Relaxed point defects in GaInTe2 (P-3m1)

Each is one defect in a periodic cell, named by the atoms that it adds and removes. Nearby atoms may have rearranged, and its site needn't be the most stable one. Unless it was free, the lattice is the bulk crystal's, which may come from another functional.

One Te vacancy (Ga14In14Te27, charge +2), relaxed in r2SCAN+rVV10:
55
Lattice="8.3594 7.2395 0 -2.0899 10.8592 0 0 0 17.4821" pbc="T T T"
Te 0.059 4.823 1.636
Te 6.3 15.692 1.646
Te 4.264 4.847 1.668
Te 2.113 8.413 1.653
Te 6.252 8.441 1.658
Te 4.237 12.063 1.65
Ga 6.316 13.272 2.939
Ga 2.138 5.973 2.966
Ga 6.337 6.072 2.98
Ga 4.139 9.66 2.969
Ga -0.49 2.693 3.111
Ga 0.027 9.068 3.121
Ga 2.61 13.551 3.118
In 2.132 6.024 5.59
In 6.296 6.049 5.602
In 4.19 9.645 5.592
In 6.302 13.275 5.585
In -0.042 2.457 5.688
In 0.013 9.566 5.697
In 2.178 13.299 5.695
Te 0.025 12.06 6.945
Te 0.043 4.874 7.076
Te 4.217 4.854 7.082
Te 2.152 8.418 7.082
Te 6.265 8.436 7.087
Te 4.256 12.04 7.074
Te 6.251 15.66 7.089
Te -0.031 2.42 10.42
Te 2.059 6.039 10.44
Te 6.239 6.044 10.444
Te -0.029 9.654 10.427
Te 4.15 9.657 10.436
Te 2.064 13.275 10.421
Te 6.24 13.275 10.436
In -0.023 4.828 11.884
In 4.157 4.825 11.885
In 2.069 8.452 11.89
In 6.253 8.459 11.889
In -0.021 12.07 11.868
In 4.157 12.069 11.886
In 6.248 15.689 11.883
Ga -0.024 4.834 14.497
Ga 4.161 4.825 14.499
Ga 2.063 8.458 14.505
Ga 6.259 8.462 14.503
Ga -0.02 12.068 14.479
Ga 4.156 12.079 14.5
Ga 6.262 15.696 14.495
Te -0.018 2.425 15.721
Te 2.057 6.04 15.719
Te 6.242 6.045 15.713
Te -0.033 9.674 15.733
Te 4.144 9.666 15.72
Te 2.045 13.274 15.724
Te 6.234 13.287 15.717

One Te vacancy (Ga14In14Te27, charge -2), relaxed in r2SCAN+rVV10:
55
Lattice="8.3594 7.2395 0 -2.0899 10.8592 0 0 0 17.4821" pbc="T T T"
Te -0.036 11.989 1.577
Te -0.012 4.831 1.689
Te 2.138 8.4 1.725
Te 6.196 8.382 1.694
Te 6.226 15.653 1.689
Te 4.139 4.735 1.779
Te 4.148 12.039 1.826
Ga 6.227 5.98 2.938
Ga 6.266 13.269 2.939
Ga -0.022 2.339 2.964
Ga 2.047 6.002 2.96
Ga -0.007 9.615 2.978
Ga 4.178 9.604 3.009
Ga 1.919 13.168 3.036
In 6.304 13.411 5.549
In 0.549 2.413 5.599
In 6.272 5.949 5.558
In 2.084 6.027 5.588
In 4.363 9.696 5.638
In 0.404 10.073 5.593
In 1.376 12.831 5.598
Te 4.143 4.608 6.909
Te 6.556 8.42 6.899
Te 4.079 12.218 6.863
Te 6.524 15.907 6.887
Te -0.047 4.867 7.03
Te 2.267 8.416 7.057
Te 2.073 6.043 10.448
Te 6.247 6.04 10.417
Te 4.174 9.664 10.425
Te 2.047 13.269 10.447
Te 6.241 13.29 10.431
Te -0.002 2.414 10.466
Te -0.02 9.679 10.474
In -0.019 4.848 11.91
In 4.175 4.833 11.91
In 6.253 8.441 11.911
In 2.099 8.459 11.911
In 4.164 12.071 11.902
In 6.238 15.693 11.914
In -0.008 12.077 11.965
Ga 4.167 4.849 14.534
Ga -0.024 4.855 14.528
Ga 2.087 8.471 14.532
Ga 6.241 8.468 14.535
Ga 4.163 12.086 14.523
Ga 6.233 15.712 14.534
Ga -0.015 12.087 14.576
Te -0.042 2.444 15.767
Te 2.054 6.057 15.762
Te 6.228 6.061 15.782
Te -0.034 9.654 15.76
Te 4.146 9.686 15.778
Te 2.072 13.297 15.777
Te 6.234 13.293 15.767

One Te vacancy (Ga14In14Te27, charge +1, atomic moments summing to 0.4 μB), relaxed in r2SCAN+rVV10:
55
Lattice="8.3594 7.2395 0 -2.0899 10.8592 0 0 0 17.4821" pbc="T T T"
Te 0.079 4.836 1.66
Te 4.245 4.812 1.707
Te 2.099 8.445 1.682
Te 6.303 8.417 1.704
Te 4.219 12.095 1.714
Te 6.325 15.712 1.68
Ga 2.148 5.995 2.946
Ga 4.185 9.666 2.94
Ga 6.343 13.273 2.937
Ga -0.19 2.55 3.026
Ga 6.309 6.022 2.972
Ga 2.201 13.311 3
Ga 0.031 9.188 3.137
In 0.028 2.438 5.64
In 2.134 6.049 5.566
In 6.307 6.029 5.585
In 4.207 9.649 5.555
In 2.142 13.291 5.622
In 6.322 13.291 5.563
In 0.026 9.636 5.715
Te 4.215 4.848 7.048
Te 0.056 4.863 7.045
Te 6.298 8.444 7.032
Te 0.044 12.085 7.038
Te 4.251 12.053 7.017
Te 2.167 8.438 7.067
Te 6.274 15.666 7.087
Te -0.04 2.426 10.431
Te -0.037 9.659 10.443
Te 4.151 9.665 10.441
Te 2.061 13.284 10.436
Te 6.23 13.277 10.442
Te 2.054 6.044 10.453
Te 6.231 6.05 10.453
In -0.032 4.834 11.894
In 4.152 4.832 11.902
In 2.069 8.46 11.897
In 6.246 8.463 11.903
In -0.029 12.079 11.877
In 4.15 12.073 11.903
In 6.239 15.692 11.894
Ga -0.031 4.84 14.507
Ga 4.154 4.826 14.515
Ga 2.065 8.467 14.511
Ga 6.247 8.463 14.517
Ga -0.025 12.072 14.486
Ga 4.148 12.08 14.519
Ga 6.249 15.694 14.507
Te -0.026 2.425 15.728
Te 6.233 6.046 15.726
Te 2.05 6.051 15.722
Te -0.039 9.676 15.732
Te 4.141 9.67 15.742
Te 2.036 13.274 15.74
Te 6.227 13.288 15.735

One Ga vacancy (Ga13In14Te28, charge -3), relaxed in r2SCAN+rVV10:
55
Lattice="8.3594 7.2395 0 -2.0899 10.8592 0 0 0 17.4821" pbc="T T T"
Te 0.059 4.816 1.838
Te 4.202 4.765 1.784
Te 2.118 8.429 1.753
Te 6.295 8.43 1.846
Te 0.085 12.023 1.791
Te 4.295 12.05 1.8
Te 6.291 15.721 1.802
Ga 2.089 6.028 2.968
Ga 6.237 6.061 2.977
Ga 4.212 9.595 2.968
Ga 0.054 9.676 2.98
Ga 2.12 13.19 2.965
Ga 6.381 13.286 2.979
In 0.046 2.366 4.497
In 2.093 6.015 5.591
In 6.289 6.057 5.593
In 4.226 9.589 5.593
In 0.044 9.685 5.606
In 2.093 13.228 5.587
In 6.352 13.246 5.594
Te 0.054 4.649 6.875
Te 6.445 8.515 6.881
Te -0.055 12.118 6.94
Te 4.224 4.806 7.042
Te 4.228 12.039 7.022
Te 6.308 15.673 7.042
Te 2.122 8.425 7.075
Te 6.227 6.063 10.436
Te 2.039 13.283 10.442
Te -0.042 2.427 10.462
Te 2.028 6.035 10.452
Te -0.04 9.677 10.467
Te 4.146 9.66 10.464
Te 6.228 13.28 10.457
In -0.043 4.833 11.941
In 4.151 4.84 11.918
In 2.058 8.448 11.925
In 6.243 8.455 11.935
In -0.032 12.088 11.935
In 4.133 12.083 11.924
In 6.225 15.704 11.924
Ga 4.15 4.851 14.549
Ga 2.064 8.459 14.549
Ga 4.13 12.088 14.546
Ga -0.045 4.843 14.562
Ga 6.248 8.463 14.557
Ga -0.032 12.088 14.555
Ga 6.239 15.722 14.553
Te -0.043 2.432 15.8
Te 2.026 6.049 15.796
Te 6.224 6.065 15.805
Te -0.028 9.686 15.792
Te 4.143 9.673 15.783
Te 2.03 13.293 15.796
Te 6.205 13.293 15.786

One Ga vacancy (Ga13In14Te28, charge -2, atomic moments summing to 0.6 μB), loosely relaxed in r2SCAN+rVV10:
55
Lattice="8.3594 7.2395 0 -2.0899 10.8592 0 0 0 17.4821" pbc="T T T"
Te 4.215 4.779 1.749
Te 2.13 8.428 1.681
Te 4.275 12.036 1.748
Te 6.302 15.704 1.757
Te 0.064 4.736 2.02
Te 6.368 8.472 2.022
Te 0.009 12.073 1.998
Ga 6.257 6.005 2.988
Ga 2.138 6.067 2.968
Ga 0.072 9.609 2.974
Ga 4.168 9.613 2.968
Ga 2.175 13.225 2.974
Ga 6.321 13.302 2.981
In 0.033 2.397 4.436
In 6.3 5.985 5.6
In 2.164 6.071 5.588
In 0.068 9.592 5.595
In 4.156 9.622 5.582
In 2.169 13.268 5.587
In 6.277 13.283 5.594
Te 0.061 4.615 6.674
Te 6.476 8.546 6.689
Te -0.111 12.141 6.705
Te 4.229 4.812 7.091
Te 2.133 8.428 7.144
Te 4.218 12.026 7.08
Te 6.323 15.672 7.093
Te -0.045 2.426 10.441
Te 2.023 6.035 10.467
Te 6.223 6.057 10.462
Te -0.044 9.681 10.473
Te 4.147 9.66 10.477
Te 2.032 13.28 10.458
Te 6.226 13.285 10.471
In -0.048 4.821 11.941
In 4.14 4.838 11.928
In 2.053 8.454 11.931
In 6.251 8.462 11.939
In -0.048 12.092 11.937
In 4.134 12.082 11.934
In 6.229 15.705 11.932
Ga -0.044 4.831 14.558
Ga 4.143 4.845 14.554
Ga 2.059 8.46 14.551
Ga 6.253 8.468 14.556
Ga -0.043 12.094 14.554
Ga 4.136 12.089 14.553
Ga 6.231 15.714 14.554
Te -0.046 2.433 15.817
Te 2.024 6.046 15.79
Te 6.218 6.065 15.795
Te -0.041 9.683 15.781
Te 4.143 9.671 15.78
Te 2.03 13.287 15.794
Te 6.215 13.291 15.787

One In vacancy (Ga14In13Te28, charge -1), relaxed in r2SCAN+rVV10:
55
Lattice="8.3594 7.2395 0 -2.0899 10.8592 0 0 0 17.4821" pbc="T T T"
Te 0.04 5.002 1.637
Te 4.321 4.935 1.728
Te 2.148 8.637 1.704
Te 4.157 12.101 1.74
Te 6.308 15.873 1.714
Te 6.409 8.668 2.127
Te -0.048 12.288 2.075
Ga 2.172 6.198 2.834
Ga 6.235 13.433 2.849
Ga 6.342 6.106 3.124
Ga 0.031 9.716 3.072
Ga 2.196 13.422 3.085
Ga 0.043 2.871 3.248
Ga 4.133 9.767 3.152
In 2.118 5.865 5.416
In 6.317 13.084 5.429
In 6.326 5.973 5.744
In 0.019 9.627 5.683
In 2.129 13.168 5.691
Te 0.053 3.895 5.768
In 4.201 9.423 5.759
Te 4.293 11.943 7.043
Te -0.013 12.029 6.987
Te 6.356 15.427 7.032
Te 4.155 4.756 7.07
Te 2.005 8.164 7.056
Te 6.405 8.382 7.058
Te -0.038 2.439 10.405
Te 6.232 6.019 10.417
Te -0.049 9.648 10.418
Te 4.125 9.651 10.416
Te 2.058 13.271 10.422
Te 2.039 6.013 10.476
Te 6.236 13.263 10.468
In 6.238 8.448 11.848
In -0.039 4.809 11.934
In 4.166 4.811 11.9
In 2.048 8.455 11.891
In -0.037 12.071 11.863
In 4.134 12.052 11.899
In 6.236 15.696 11.898
Ga -0.034 4.831 14.538
Ga 4.166 4.836 14.513
Ga 2.07 8.476 14.506
Ga 6.249 8.462 14.465
Ga -0.035 12.081 14.481
Ga 4.14 12.076 14.514
Ga 6.242 15.71 14.511
Te -0.046 2.41 15.743
Te 2.059 6.06 15.731
Te 6.232 6.073 15.736
Te -0.037 9.683 15.736
Te 4.162 9.662 15.737
Te 2.032 13.281 15.745
Te 6.212 13.297 15.744

One interstitial Te atom (Ga14In14Te29, charge -2), loosely relaxed in r2SCAN+rVV10:
57
Lattice="8.3594 7.2395 0 -2.0899 10.8592 0 0 0 17.4821" pbc="T T T"
Te 0.028 12.618 1.26
Te 2.226 8.232 1.457
Te 4.534 4.837 1.617
Te 6.319 15.609 1.605
Te -0.049 4.905 1.714
Te 4.041 11.932 1.734
Te 6.359 8.509 1.796
Ga 2.302 5.903 2.707
Ga 0.16 2.483 2.839
Ga 2.003 13.343 2.828
Ga 6.12 13.266 2.811
Ga 6.514 6.068 2.9
Ga 4.046 9.506 2.89
Ga 0.149 8.045 3.399
Te 0.353 10.599 4.057
In 1.906 6.281 5.313
In 6.297 13.404 5.42
In 0.169 2.432 5.468
In 6.346 6.115 5.498
In 4.015 9.657 5.503
In 1.945 13.349 5.461
In 0.044 9.859 6.625
Te 4.137 5.001 6.806
Te 4.114 12.143 6.837
Te -0.007 4.913 6.886
Te 6.324 8.578 6.86
Te 6.109 15.631 7.202
Te 2.264 8.328 7.314
Te 0.005 12.527 7.454
Te -0.075 2.467 10.508
Te 2.046 6.047 10.512
Te 6.208 6.099 10.456
Te 4.133 9.714 10.457
Te 2.092 13.332 10.529
Te 6.227 13.312 10.468
Te -0.055 9.708 10.558
In 2.084 8.476 11.947
In 6.198 8.491 11.943
In 6.181 15.718 11.946
In -0.06 4.875 11.967
In 4.169 4.888 11.973
In 4.181 12.093 11.967
In -0.034 12.159 11.959
Ga 6.206 8.506 14.542
Ga -0.051 4.865 14.568
Ga 4.179 4.882 14.578
Ga 2.068 8.482 14.56
Ga -0.034 12.132 14.57
Ga 4.179 12.101 14.568
Ga 6.224 15.724 14.562
Te -0.079 2.456 15.776
Te 2.042 6.055 15.767
Te 6.242 6.114 15.791
Te -0.047 9.703 15.761
Te 4.125 9.699 15.802
Te 2.083 13.318 15.767
Te 6.227 13.317 15.813

One interstitial Te atom (Ga14In14Te29, charge -1, atomic moments summing to 0.6 μB), loosely relaxed in r2SCAN+rVV10:
57
Lattice="8.3594 7.2395 0 -2.0899 10.8592 0 0 0 17.4821" pbc="T T T"
Te 0.033 12.571 1.264
Te 2.279 8.274 1.397
Te 6.268 15.609 1.577
Te -0.034 4.878 1.712
Te 4.421 4.853 1.75
Te 6.365 8.502 1.78
Te 4.087 11.981 1.774
Ga 2.203 6.001 2.756
Ga 0.178 2.451 2.854
Ga 6.481 6.081 2.938
Ga 4.1 9.531 2.9
Ga 1.966 13.295 2.861
Ga 6.171 13.278 2.853
Ga 0.17 8.255 3.138
Te 0.386 10.547 4.195
In 1.949 6.283 5.388
In 0.142 2.451 5.482
In 6.375 6.139 5.533
In 4.028 9.647 5.518
In 1.943 13.344 5.503
In 6.249 13.387 5.469
Te 4.153 4.996 6.815
In 0.035 9.842 6.801
Te -0.009 4.929 6.896
Te 6.324 8.594 6.897
Te 4.109 12.128 6.865
Te 6.086 15.614 7.255
Te 2.299 8.323 7.358
Te -0.019 12.548 7.476
Te 6.208 6.097 10.427
Te 4.14 9.706 10.44
Te 6.233 13.305 10.443
Te -0.086 2.466 10.502
Te 2.042 6.032 10.49
Te -0.053 9.708 10.545
Te 2.094 13.33 10.497
In 4.172 4.885 11.943
In 2.088 8.464 11.916
In 6.197 8.475 11.933
In 4.181 12.09 11.932
In -0.031 12.168 11.931
In 6.175 15.711 11.916
In -0.061 4.875 11.954
Ga -0.045 4.858 14.548
Ga 4.18 4.862 14.544
Ga 2.068 8.469 14.525
Ga 6.21 8.475 14.528
Ga -0.028 12.124 14.537
Ga 4.182 12.088 14.527
Ga 6.221 15.719 14.529
Te -0.079 2.443 15.742
Te 2.052 6.043 15.745
Te -0.044 9.688 15.727
Te 2.092 13.308 15.734
Te 6.234 6.086 15.782
Te 4.131 9.69 15.764
Te 6.224 13.313 15.778

One interstitial Ga atom (Ga15In14Te28, charge +3), relaxed in r2SCAN+rVV10:
57
Lattice="8.3594 7.2395 0 -2.0899 10.8592 0 0 0 17.4821" pbc="T T T"
Te 4.207 4.873 1.638
Te -0.014 12.002 1.635
Te 4.276 12.009 1.631
Te 0.03 4.816 1.73
Te 6.314 15.67 1.748
Te 2.135 8.416 1.755
Te 6.304 8.423 1.761
Ga 2.119 13.253 2.612
Ga 0.043 2.398 2.914
Ga 2.114 5.992 2.943
Ga 6.279 5.997 2.927
Ga 0.039 9.651 2.942
Ga 4.198 9.66 2.944
Ga 6.269 13.252 2.936
In 2.125 13.252 5.183
In -0.086 2.492 5.534
In 6.423 6.052 5.549
In 1.974 5.979 5.57
In 0.115 9.538 5.569
In 4.175 9.506 5.567
In 6.317 13.378 5.565
Te 4.225 4.723 6.936
Te 0.096 12.112 6.915
Te 4.131 12.079 6.953
Te -0.059 4.809 7.105
Te 2.143 8.353 7.111
Te 6.311 8.422 7.077
Te 6.351 15.724 7.105
Ga 2.097 13.264 8.339
Te -0.032 2.438 10.408
Te 2.053 6.05 10.424
Te 6.259 6.033 10.404
Te -0.051 9.648 10.418
Te 4.134 9.646 10.412
Te 6.254 13.27 10.417
Te 2.061 13.282 10.939
In 0.002 4.831 11.918
In 2.047 8.476 11.913
In 6.252 8.451 11.885
In 6.23 15.66 11.913
In 4.165 5.113 12.001
In -0.26 11.935 11.998
In 4.391 11.929 12.002
Ga -0.025 4.841 14.534
Ga 2.062 8.449 14.529
Ga 6.248 8.456 14.517
Ga 6.247 15.677 14.529
Ga 4.156 4.888 14.603
Ga 4.199 12.042 14.6
Ga -0.074 12.051 14.599
Te 2.051 13.281 15.689
Te -0.066 2.443 15.773
Te 2.028 6.056 15.781
Te 6.265 6.062 15.767
Te -0.041 9.635 15.77
Te 4.14 9.628 15.771
Te 6.25 13.288 15.786

One interstitial In atom (Ga14In15Te28, charge +3), relaxed in r2SCAN+rVV10:
57
Lattice="8.3594 7.2395 0 -2.0899 10.8592 0 0 0 17.4821" pbc="T T T"
Te 2.151 8.417 1.637
Te 4.175 4.803 1.662
Te 0.037 4.857 1.651
Te 6.299 8.457 1.673
Te 0.049 12.061 1.653
Te 4.215 12.061 1.73
Te 6.309 15.665 1.661
Ga 0.037 2.439 2.813
Ga 6.268 6.018 2.799
Ga 0.052 9.636 2.812
Ga 2.103 6.04 2.908
Ga 4.193 9.627 2.889
Ga 2.089 13.268 2.892
Ga 6.307 13.284 2.889
In 0.056 2.497 5.403
In 6.213 6.003 5.387
In 0.093 9.607 5.406
In 2.113 6.042 5.529
In 4.049 9.697 5.519
In 6.32 13.132 5.52
In 2.209 13.359 5.525
Te 6.321 8.444 6.796
Te 6.284 15.719 6.82
Te 0.012 12.038 6.854
Te 0.063 4.798 7.028
Te 4.223 4.869 7.023
Te 2.071 8.435 7.048
Te 4.213 12.066 7.034
In 0.001 0.001 8.737
Te 2.052 6.035 10.442
Te 4.194 9.664 10.432
Te 6.199 13.306 10.447
Te 2.041 13.233 10.455
Te 6.253 6.063 10.619
Te -0.019 2.382 10.655
Te -0.055 9.655 10.684
In 4.151 12.059 11.947
In 4.058 4.744 11.952
In -0.057 4.969 11.954
In 2.217 8.402 11.96
In 6.174 8.491 12.071
In 0.051 12.098 12.09
In 6.207 15.604 12.075
Ga -0.043 4.818 14.586
Ga 4.175 4.833 14.585
Ga 2.073 8.476 14.589
Ga 4.16 12.063 14.568
Ga 6.215 8.465 14.665
Ga -0.002 12.083 14.678
Ga 6.228 15.661 14.666
Te 2.049 6.04 15.745
Te -0.042 2.437 15.815
Te 6.215 6.04 15.825
Te -0.034 9.644 15.804
Te 4.116 9.686 15.839
Te 6.227 13.244 15.827
Te 2.089 13.298 15.817

One interstitial In atom (Ga14In15Te28, charge +2, atomic moments summing to 0.6 μB), relaxed in r2SCAN+rVV10:
57
Lattice="8.3594 7.2395 0 -2.0899 10.8592 0 0 0 17.4821" pbc="T T T"
Te 0.048 4.833 1.649
Te 4.192 4.815 1.663
Te 2.132 8.421 1.651
Te 6.295 8.453 1.693
Te 0.048 12.058 1.675
Te 4.214 12.061 1.672
Te 6.307 15.67 1.681
Ga 0.033 2.432 2.852
Ga 2.108 6.032 2.908
Ga 6.272 6.02 2.852
Ga 0.043 9.639 2.858
Ga 4.178 9.652 2.874
Ga 2.113 13.274 2.876
Ga 6.304 13.258 2.863
In 0.047 2.463 5.447
In 6.237 5.994 5.448
In 2.119 6.028 5.528
In 0.072 9.599 5.456
In 4.052 9.696 5.488
In 6.315 13.122 5.479
In 2.219 13.34 5.492
Te 6.274 8.458 6.834
Te 0.057 12.052 6.871
Te 6.292 15.644 6.86
Te 0.054 4.801 7.016
Te 4.213 4.836 7.022
Te 2.094 8.426 7.039
Te 4.217 12.057 7.016
In -0.001 0.001 8.739
Te 4.171 9.676 10.439
Te 2.048 6.044 10.459
Te 2.052 13.264 10.455
Te 6.21 13.3 10.461
Te -0.026 2.457 10.618
Te 6.205 6.047 10.605
Te -0.008 9.643 10.646
In 4.146 12.074 11.95
In 4.045 4.76 11.985
In -0.051 4.98 11.995
In 2.214 8.404 11.989
In 6.194 8.5 12.02
In 0.029 12.107 12.03
In 6.217 15.639 12.029
Ga -0.039 4.843 14.611
Ga 4.156 4.827 14.602
Ga 2.084 8.451 14.603
Ga 6.221 8.465 14.618
Ga -0.006 12.081 14.626
Ga 4.156 12.071 14.57
Ga 6.23 15.669 14.625
Te -0.041 2.431 15.794
Te 2.052 6.04 15.801
Te 6.219 6.047 15.804
Te -0.034 9.648 15.784
Te 4.132 9.681 15.825
Te 2.073 13.286 15.816
Te 6.218 13.267 15.827

Te in place of one Ga atom (Ga13In14Te29, charge +1), relaxed in r2SCAN+rVV10:
56
Lattice="8.3594 7.2395 0 -2.0899 10.8592 0 0 0 17.4821" pbc="T T T"
Te 4.185 4.734 1.682
Te 0.072 5.313 1.706
Te 5.874 8.317 1.721
Te 2.076 8.36 1.692
Te 4.327 12.089 1.702
Te 6.238 15.767 1.726
Te 0.485 11.809 1.752
Te 0.031 2.39 2.457
Ga 6.183 5.929 2.985
Ga 2.262 6.05 3.042
Ga 0.034 9.478 3.025
Ga 4.015 9.742 3.002
Ga 2.307 13.281 3.028
Ga 6.249 13.403 3.035
In 0.021 2.422 5.418
In 6.255 5.956 5.592
In 2.206 6.069 5.642
In 0.025 9.539 5.621
In 4.075 9.716 5.602
In 2.207 13.328 5.627
In 6.232 13.332 5.638
Te 6.297 8.479 6.838
Te 0.04 4.791 6.897
Te 0.008 12.075 6.853
Te 4.219 12.063 7.138
Te 6.273 15.716 7.124
Te 4.221 4.821 7.162
Te 2.115 8.437 7.154
Te -0.032 2.408 10.442
Te 2.046 6.026 10.464
Te 6.239 6.045 10.464
Te 4.158 9.648 10.465
Te -0.032 9.665 10.468
Te 2.048 13.26 10.458
Te 6.242 13.273 10.459
In -0.031 4.808 11.917
In 4.157 4.821 11.903
In 2.068 8.445 11.91
In 6.259 8.452 11.927
In -0.036 12.074 11.925
In 4.155 12.066 11.909
In 6.245 15.685 11.912
Ga -0.024 4.824 14.53
Ga 4.166 4.822 14.511
Ga 2.071 8.447 14.521
Ga 6.248 8.453 14.539
Ga -0.025 12.068 14.537
Ga 4.162 12.067 14.521
Ga 6.246 15.683 14.521
Te 2.066 6.033 15.734
Te 6.232 6.036 15.747
Te -0.038 9.652 15.743
Te 2.06 13.276 15.743
Te -0.035 2.419 15.784
Te 4.14 9.662 15.754
Te 6.234 13.277 15.751

Te in place of one In atom (Ga14In13Te29, charge +3), relaxed in r2SCAN+rVV10:
56
Lattice="8.3594 7.2395 0 -2.0899 10.8592 0 0 0 17.4821" pbc="T T T"
Te 4.219 4.816 1.707
Te 2.13 8.419 1.71
Te 0.096 12.019 1.737
Te 4.231 12.049 1.736
Te 6.305 15.645 1.721
Te 0.043 4.849 1.768
Te 6.27 8.403 1.761
Ga 0.048 2.38 2.718
Ga 0.023 9.59 2.938
Ga 2.157 13.293 2.948
Ga 2.155 6.036 2.961
Ga 6.3 5.974 2.951
Ga 4.158 9.654 2.964
Ga 6.269 13.266 2.998
In 0.005 9.57 5.546
Te -0.032 2.474 5.648
In 6.295 5.954 5.565
In 2.173 6.066 5.58
In 4.121 9.684 5.582
In 2.183 13.349 5.561
In 6.244 13.297 5.624
Te 0.035 12.075 7.019
Te 4.216 4.85 7.114
Te 6.262 8.418 7.108
Te 2.092 8.458 7.109
Te 4.181 12.054 7.108
Te 6.295 15.705 7.101
Te 0.067 4.927 7.192
Te -0.028 2.407 10.444
Te 2.019 6.031 10.444
Te 6.238 6.073 10.431
Te 4.163 9.63 10.441
Te -0.018 9.692 10.437
Te 2.048 13.273 10.438
Te 6.255 13.27 10.442
In -0.035 4.804 11.914
In 4.156 4.84 11.858
In 2.061 8.453 11.883
In 6.262 8.459 11.92
In -0.024 12.085 11.914
In 4.158 12.059 11.865
In 6.255 15.699 11.858
Ga -0.021 4.813 14.521
Ga 4.157 4.838 14.506
Ga 2.07 8.444 14.518
Ga 6.257 8.459 14.522
Ga -0.027 12.074 14.519
Ga 4.172 12.06 14.497
Ga 6.254 15.686 14.5
Te -0.032 2.417 15.749
Te 2.053 6.035 15.718
Te 6.241 6.041 15.704
Te -0.036 9.66 15.714
Te 4.145 9.658 15.719
Te 2.065 13.278 15.698
Te 6.24 13.278 15.709

Te in place of one In atom (Ga14In13Te29, charge +1), relaxed in r2SCAN+rVV10:
56
Lattice="8.3594 7.2395 0 -2.0899 10.8592 0 0 0 17.4821" pbc="T T T"
Te 4.221 4.823 1.683
Te 2.108 8.435 1.686
Te 4.212 12.061 1.693
Te 6.289 15.686 1.717
Te 0.016 4.814 1.773
Te 6.279 8.454 1.793
Te 0.028 12.071 1.808
Ga 2.128 6.03 2.908
Ga 0.018 9.621 2.947
Ga 4.142 9.67 2.933
Ga 2.148 13.296 2.931
Ga 6.262 13.285 2.95
Ga -0.005 2.418 3.01
Ga 6.272 6.018 2.95
In 2.199 6.01 5.514
In 4.065 9.716 5.535
In 2.208 13.315 5.534
In 6.26 5.989 5.561
In 0.031 9.58 5.552
In 6.259 13.315 5.56
Te 0.014 2.411 5.866
Te 4.214 4.804 7.08
Te 0.057 5.097 7.134
Te 2.095 8.372 7.058
Te 6.066 8.416 7.071
Te 0.323 11.935 7.104
Te 4.244 12.067 7.068
Te 6.276 15.729 7.05
Te -0.024 2.406 10.419
Te 2.063 6.021 10.447
Te 6.241 6.037 10.432
Te 4.155 9.648 10.436
Te -0.027 9.656 10.435
Te 2.065 13.274 10.441
Te 6.246 13.27 10.436
In -0.023 4.812 11.895
In 4.169 4.824 11.902
In 2.068 8.443 11.889
In 6.257 8.446 11.895
In -0.017 12.067 11.893
In 4.162 12.064 11.891
In 6.25 15.686 11.886
Ga -0.017 4.823 14.506
Ga 4.166 4.832 14.511
Ga 2.072 8.438 14.499
Ga 6.256 8.444 14.504
Ga -0.019 12.067 14.502
Ga 4.171 12.067 14.501
Ga 6.251 15.681 14.496
Te -0.03 2.415 15.729
Te 2.057 6.034 15.731
Te 6.245 6.037 15.729
Te -0.032 9.654 15.718
Te 4.148 9.653 15.719
Te 2.062 13.272 15.72
Te 6.243 13.277 15.727

Te in place of one In atom (Ga14In13Te29, charge +2, atomic moments summing to 0.6 μB), loosely relaxed in r2SCAN+rVV10:
56
Lattice="8.3594 7.2395 0 -2.0899 10.8592 0 0 0 17.4821" pbc="T T T"
Te 4.221 4.813 1.707
Te 2.134 8.41 1.709
Te 4.232 12.052 1.722
Te 6.312 15.642 1.725
Te 0.042 4.818 1.787
Te 6.271 8.403 1.754
Te 0.094 12.024 1.752
Ga 0.037 2.355 2.807
Ga 6.299 5.981 2.947
Ga 0.033 9.593 2.938
Ga 4.169 9.655 2.95
Ga 2.161 13.288 2.948
Ga 2.148 6.023 2.965
Ga 6.277 13.257 2.998
In 0.025 9.566 5.546
In 6.294 5.957 5.562
In 2.16 6.051 5.585
In 4.133 9.7 5.564
In 2.184 13.336 5.561
In 6.259 13.292 5.623
Te 0.003 2.477 5.678
Te 0.102 12.026 7.041
Te 4.218 4.842 7.106
Te 6.253 8.427 7.072
Te 2.123 8.452 7.095
Te 4.192 12.059 7.106
Te 6.301 15.713 7.089
Te 0.054 5.03 7.235
Te -0.034 2.411 10.432
Te 2.035 6.034 10.435
Te 6.228 6.063 10.42
Te 4.156 9.641 10.43
Te -0.03 9.685 10.428
Te 2.045 13.274 10.429
Te 6.24 13.275 10.433
In -0.035 4.817 11.904
In 4.154 4.834 11.872
In 2.057 8.455 11.88
In 6.252 8.455 11.909
In -0.029 12.082 11.907
In 4.15 12.065 11.874
In 6.242 15.701 11.864
Ga -0.03 4.824 14.513
Ga 4.154 4.836 14.497
Ga 2.063 8.446 14.503
Ga 6.246 8.452 14.516
Ga -0.029 12.073 14.515
Ga 4.161 12.068 14.494
Ga 6.241 15.685 14.488
Te -0.041 2.421 15.741
Te 2.048 6.038 15.72
Te 6.233 6.036 15.717
Te -0.044 9.655 15.716
Te 4.136 9.662 15.72
Te 2.059 13.281 15.712
Te 6.23 13.282 15.719
